Relaxed surfaces of Y3Ge4 (Cmcm)

Miller indices refer to the conventional cell with roughly a = 4.1 Å, b = 10.7 Å, c = 14.3 Å. A slab's termination, or an adsorbate's site, needn't be the most stable one. Unless it was free, the lattice is the bulk crystal's, which may come from another functional.

A (010) slab with O added as an adsorbate (Ge32OY24), relaxed in RPBE with the first 40 atoms held:
57
Lattice="8.2291 0 0 0 14.4651 0 0 0 26.0981" pbc="T T F"
Ge 0 7.693 6.846
Ge 0 14.005 6.846
Y 0 10.849 6.917
Y 4.115 10.849 7.009
Ge 2.14 8.829 7.623
Ge 6.089 8.829 7.623
Ge 2.14 12.869 7.623
Ge 6.089 12.869 7.623
Y 1.947 1.366 8.375
Y 6.282 1.366 8.375
Y 1.947 5.866 8.375
Y 6.282 5.866 8.375
Ge 4.115 3.616 8.589
Ge 0 3.616 8.732
Ge 2.048 10.849 9.381
Ge 6.181 10.849 9.381
Y 4.115 8.641 10.001
Y 0 8.672 9.963
Y 0 13.026 9.963
Y 4.115 13.057 10.001
Ge 4.115 1.598 10.4
Ge 4.115 5.634 10.4
Ge 0 1.578 10.567
Ge 0 5.654 10.567
Y 2.076 3.616 11.245
Y 6.153 3.616 11.245
Ge 2.041 0 11.799
Ge 6.188 0 11.799
Ge 2.041 7.233 11.799
Ge 6.188 7.233 11.799
Y 2.076 10.849 12.353
Y 6.153 10.849 12.353
Ge 0 8.811 13.031
Ge 0 12.887 13.031
Ge 4.115 8.831 13.198
Ge 4.115 12.867 13.198
Y 0 1.439 13.636
Y 4.115 1.408 13.597
Y 0 5.794 13.636
Y 4.115 5.824 13.597
Ge 2.037 3.643 14.228
Ge 6.192 3.643 14.228
Ge 0 10.902 14.818
Ge 4.115 10.678 14.899
Y 1.926 8.611 15.237
Y 6.303 8.611 15.237
Y 2.312 13.085 15.588
Y 5.917 13.085 15.588
Ge 2.143 1.671 15.937
Ge 6.086 1.671 15.937
Ge 2.147 5.665 15.968
Ge 6.082 5.665 15.968
Y 4.115 3.657 16.605
O 4.115 13.135 16.61
Y 0 3.65 16.693
Ge 0 0.577 16.807
Ge 0 6.779 16.755

A (010) slab with O added as an adsorbate (Ge32OY24), relaxed in RPBE with the first 40 atoms held:
57
Lattice="8.2291 0 0 0 14.4651 0 0 0 26.0981" pbc="T T F"
Ge 0 7.693 6.846
Ge 0 14.005 6.846
Y 0 10.849 6.917
Y 4.115 10.849 7.009
Ge 2.14 8.829 7.623
Ge 6.089 8.829 7.623
Ge 2.14 12.869 7.623
Ge 6.089 12.869 7.623
Y 1.947 1.366 8.375
Y 6.282 1.366 8.375
Y 1.947 5.866 8.375
Y 6.282 5.866 8.375
Ge 4.115 3.616 8.589
Ge 0 3.616 8.732
Ge 2.048 10.849 9.381
Ge 6.181 10.849 9.381
Y 4.115 8.641 10.001
Y 0 8.672 9.963
Y 0 13.026 9.963
Y 4.115 13.057 10.001
Ge 4.115 1.598 10.4
Ge 4.115 5.634 10.4
Ge 0 1.578 10.567
Ge 0 5.654 10.567
Y 2.076 3.616 11.245
Y 6.153 3.616 11.245
Ge 2.041 0 11.799
Ge 6.188 0 11.799
Ge 2.041 7.233 11.799
Ge 6.188 7.233 11.799
Y 2.076 10.849 12.353
Y 6.153 10.849 12.353
Ge 0 8.811 13.031
Ge 0 12.887 13.031
Ge 4.115 8.831 13.198
Ge 4.115 12.867 13.198
Y 0 1.439 13.636
Y 4.115 1.408 13.597
Y 0 5.794 13.636
Y 4.115 5.824 13.597
Ge 6.196 3.6 14.177
Ge 2.029 3.619 14.273
Ge 0.032 10.831 14.86
Ge 4.108 10.83 15.014
Y 1.949 8.577 15.232
Y 6.284 8.619 15.22
Y 6.288 13.005 15.244
Y 1.965 13.106 15.217
Ge 6.054 5.705 15.783
Ge 6.067 1.395 15.915
Ge 2.136 1.612 16.031
Ge 2.105 5.62 16.018
Ge 0.014 0.329 16.714
Y 4.219 3.601 16.675
Y 8.003 3.546 16.784
Ge 8.163 6.688 16.821
O 6.039 2.74 17.456

A (010) slab with CO added as an adsorbate (CGe32OY24), relaxed in RPBE with the first 40 atoms held:
58
Lattice="8.2291 0 0 0 14.4651 0 0 0 26.0981" pbc="T T F"
Ge 0 7.693 6.846
Ge 0 14.005 6.846
Y 0 10.849 6.917
Y 4.115 10.849 7.009
Ge 2.14 8.829 7.623
Ge 6.089 8.829 7.623
Ge 2.14 12.869 7.623
Ge 6.089 12.869 7.623
Y 1.947 1.366 8.375
Y 6.282 1.366 8.375
Y 1.947 5.866 8.375
Y 6.282 5.866 8.375
Ge 4.115 3.616 8.589
Ge 0 3.616 8.732
Ge 2.048 10.849 9.381
Ge 6.181 10.849 9.381
Y 4.115 8.641 10.001
Y 0 8.672 9.963
Y 0 13.026 9.963
Y 4.115 13.057 10.001
Ge 4.115 1.598 10.4
Ge 4.115 5.634 10.4
Ge 0 1.578 10.567
Ge 0 5.654 10.567
Y 2.076 3.616 11.245
Y 6.153 3.616 11.245
Ge 2.041 0 11.799
Ge 6.188 0 11.799
Ge 2.041 7.233 11.799
Ge 6.188 7.233 11.799
Y 2.076 10.849 12.353
Y 6.153 10.849 12.353
Ge 0 8.811 13.031
Ge 0 12.887 13.031
Ge 4.115 8.831 13.198
Ge 4.115 12.867 13.198
Y 0 1.439 13.636
Y 4.115 1.408 13.597
Y 0 5.794 13.636
Y 4.115 5.824 13.597
Ge 2.037 3.616 14.219
Ge 6.206 3.616 14.23
Ge 8.216 10.849 14.862
Ge 4.115 10.849 15.014
Y 1.948 8.625 15.229
Y 6.276 8.594 15.224
Y 1.948 13.073 15.229
Y 6.276 13.105 15.223
Ge 2.137 1.552 15.912
Ge 2.137 5.681 15.911
Ge 6.09 1.609 15.964
Ge 6.09 5.624 15.964
Ge 0.005 0.453 16.72
Y 4.046 3.617 16.727
Ge 0.005 6.78 16.719
Y 0.077 3.616 16.78
C 2.266 3.619 18.285
O 1.252 3.619 18.938

A (010) slab with CO added as an adsorbate (CGe32OY24), relaxed in RPBE with the first 40 atoms held:
58
Lattice="8.2291 0 0 0 14.4651 0 0 0 26.0981" pbc="T T F"
Ge 0 7.693 6.846
Ge 0 14.005 6.846
Y 0 10.849 6.917
Y 4.115 10.849 7.009
Ge 2.14 8.829 7.623
Ge 6.089 8.829 7.623
Ge 2.14 12.869 7.623
Ge 6.089 12.869 7.623
Y 1.947 1.366 8.375
Y 6.282 1.366 8.375
Y 1.947 5.866 8.375
Y 6.282 5.866 8.375
Ge 4.115 3.616 8.589
Ge 0 3.616 8.732
Ge 2.048 10.849 9.381
Ge 6.181 10.849 9.381
Y 4.115 8.641 10.001
Y 0 8.672 9.963
Y 0 13.026 9.963
Y 4.115 13.057 10.001
Ge 4.115 1.598 10.4
Ge 4.115 5.634 10.4
Ge 0 1.578 10.567
Ge 0 5.654 10.567
Y 2.076 3.616 11.245
Y 6.153 3.616 11.245
Ge 2.041 0 11.799
Ge 6.188 0 11.799
Ge 2.041 7.233 11.799
Ge 6.188 7.233 11.799
Y 2.076 10.849 12.353
Y 6.153 10.849 12.353
Ge 0 8.811 13.031
Ge 0 12.887 13.031
Ge 4.115 8.831 13.198
Ge 4.115 12.867 13.198
Y 0 1.439 13.636
Y 4.115 1.408 13.597
Y 0 5.794 13.636
Y 4.115 5.824 13.597
Ge 2.046 3.614 14.229
Ge 6.183 3.614 14.229
Ge 0 10.852 14.862
Ge 4.115 10.848 15.017
Y 1.949 8.603 15.224
Y 6.28 8.603 15.224
Y 1.952 13.089 15.226
Y 6.277 13.089 15.226
Ge 2.154 1.581 15.952
Ge 6.075 1.581 15.952
Ge 2.14 5.637 15.977
Ge 6.09 5.637 15.977
Y 4.115 3.612 16.616
Ge 0 6.784 16.73
Ge 0 0.473 16.758
Y 0 3.59 16.768
C 0 2.463 19.019
O 0 1.978 20.069

A (001) slab with O added as an adsorbate (Ge16OY12), relaxed in RPBE with the first 23 atoms held:
29
Lattice="5.7777 0 0 2.8476 7.6897 0 0 0 29.7651" pbc="T T F"
Ge 0.353 0.14 6.936
Y 3.399 1.161 7.827
Ge 6.372 2.533 7.797
Ge 4.883 6.164 7.844
Y 7.697 5.252 7.974
Ge 2.091 2.946 9.94
Y 4.84 4.035 9.976
Ge 6.323 6.86 10.033
Y 0.499 0.225 10.07
Ge 6.213 2.486 12.068
Ge 4.835 6.146 12.074
Y 3.324 1.265 12.244
Y 1.911 5.126 12.207
Ge 0.238 0.107 13.342
Ge 4.075 3.738 13.923
Y 0.989 2.58 15.021
Y 5.249 6.409 15.058
Ge 3.878 1.359 15.197
Ge 2.326 5.388 15.191
Y 3.813 3.62 17.195
Ge 6.615 4.674 17.232
Ge 2.221 0.899 17.325
Y 8.098 7.499 17.29
Ge 3.944 1.436 19.22
Ge 2.144 5.283 19.364
Y 5.062 6.578 19.701
Y 1.025 2.265 19.854
Ge 3.822 3.641 20.419
O 1.29 0.407 20.705

A (001) slab with O added as an adsorbate (Ge16OY12), relaxed in RPBE with the first 23 atoms held:
29
Lattice="5.7777 0 0 2.8476 7.6897 0 0 0 29.7651" pbc="T T F"
Ge 0.353 0.14 6.936
Y 3.399 1.161 7.827
Ge 6.372 2.533 7.797
Ge 4.883 6.164 7.844
Y 7.697 5.252 7.974
Ge 2.091 2.946 9.94
Y 4.84 4.035 9.976
Ge 6.323 6.86 10.033
Y 0.499 0.225 10.07
Ge 6.213 2.486 12.068
Ge 4.835 6.146 12.074
Y 3.324 1.265 12.244
Y 1.911 5.126 12.207
Ge 0.238 0.107 13.342
Ge 4.075 3.738 13.923
Y 0.989 2.58 15.021
Y 5.249 6.409 15.058
Ge 3.878 1.359 15.197
Ge 2.326 5.388 15.191
Y 3.813 3.62 17.195
Ge 6.615 4.674 17.232
Ge 2.221 0.899 17.325
Y 8.098 7.499 17.29
Ge 3.929 1.401 19.438
Ge 2.256 5.321 19.372
Y 5.203 6.414 19.474
Y 1.116 2.468 19.685
O 2.258 0.699 20.413
Ge 4.039 3.717 20.407

A (001) slab with CO added as an adsorbate (CGe16OY12), relaxed in RPBE with the first 23 atoms held:
30
Lattice="5.7777 0 0 2.8476 7.6897 0 0 0 29.7651" pbc="T T F"
Ge 0.353 0.14 6.936
Y 3.399 1.161 7.827
Ge 6.372 2.533 7.797
Ge 4.883 6.164 7.844
Y 7.697 5.252 7.974
Ge 2.091 2.946 9.94
Y 4.84 4.035 9.976
Ge 6.323 6.86 10.033
Y 0.499 0.225 10.07
Ge 6.213 2.486 12.068
Ge 4.835 6.146 12.074
Y 3.324 1.265 12.244
Y 1.911 5.126 12.207
Ge 0.238 0.107 13.342
Ge 4.075 3.738 13.923
Y 0.989 2.58 15.021
Y 5.249 6.409 15.058
Ge 3.878 1.359 15.197
Ge 2.326 5.388 15.191
Y 3.813 3.62 17.195
Ge 6.615 4.674 17.232
Ge 2.221 0.899 17.325
Y 8.098 7.499 17.29
Ge 3.772 1.357 19.353
Ge 2.258 5.368 19.363
Y 5.221 6.363 19.415
Y 6.729 2.605 19.568
Ge 3.871 3.681 20.379
C 1.268 0.229 20.841
O 0.774 1.077 21.532

A (001) slab with CO added as an adsorbate (CGe16OY12), relaxed in RPBE with the first 23 atoms held:
30
Lattice="5.7777 0 0 2.8476 7.6897 0 0 0 29.7651" pbc="T T F"
Ge 0.353 0.14 6.936
Y 3.399 1.161 7.827
Ge 6.372 2.533 7.797
Ge 4.883 6.164 7.844
Y 7.697 5.252 7.974
Ge 2.091 2.946 9.94
Y 4.84 4.035 9.976
Ge 6.323 6.86 10.033
Y 0.499 0.225 10.07
Ge 6.213 2.486 12.068
Ge 4.835 6.146 12.074
Y 3.324 1.265 12.244
Y 1.911 5.126 12.207
Ge 0.238 0.107 13.342
Ge 4.075 3.738 13.923
Y 0.989 2.58 15.021
Y 5.249 6.409 15.058
Ge 3.878 1.359 15.197
Ge 2.326 5.388 15.191
Y 3.813 3.62 17.195
Ge 6.615 4.674 17.232
Ge 2.221 0.899 17.325
Y 8.098 7.499 17.29
Ge 2.258 5.331 19.346
Ge 3.829 1.352 19.36
Y 5.231 6.373 19.443
Y 0.967 2.609 19.561
Ge 3.887 3.66 20.403
C 1.41 0.715 20.966
O 4.401 7.379 21.573
